Relaxed crystal structures

HfIrGe (Pnma), relaxed in r2SCAN:
{"group": "Pnma", "cell": {"a": 6.52, "b": 4.048, "c": 7.664}, "sites": [["Hf", "4c", -0.007, 0.25, 0.1847], ["Ir", "4c", 0.2923, 0.25, 0.916], ["Ge", "4c", 0.1873, 0.25, 0.6024]]}

TiIrGe (P-62m), no spin, relaxed in r2SCAN:
{"group": "P-62m", "cell": {"a": 6.401, "c": 3.861}, "sites": [["Ti", "3f", 0.4262, 0, 0], ["Ir", "3g", 0.7494, 0, 0.5], ["Ge", "1a", 0, 0, 0], ["Ge", "2d", "1/3", "2/3", 0.5]]}

HfIrGe (P31m), relaxed in r2SCAN:
{"group": "P31m", "cell": {"a": 6.524, "c": 4.014}, "sites": [["Hf", "3c", 0.4251, 0, 0], ["Ir", "3c", 0.7521, 0, 0.4478], ["Ge", "1a", 0, 0, 0.9489], ["Ge", "2b", "1/3", "2/3", 0.5063]]}

TaIrGe (Pnma), relaxed in r2SCAN:
{"group": "Pnma", "cell": {"a": 6.225, "b": 4.085, "c": 7.508}, "sites": [["Ta", "4c", 0.9941, 0.25, 0.1847], ["Ir", "4c", 0.2805, 0.25, 0.9154], ["Ge", "4c", 0.1836, 0.25, 0.5982]]}
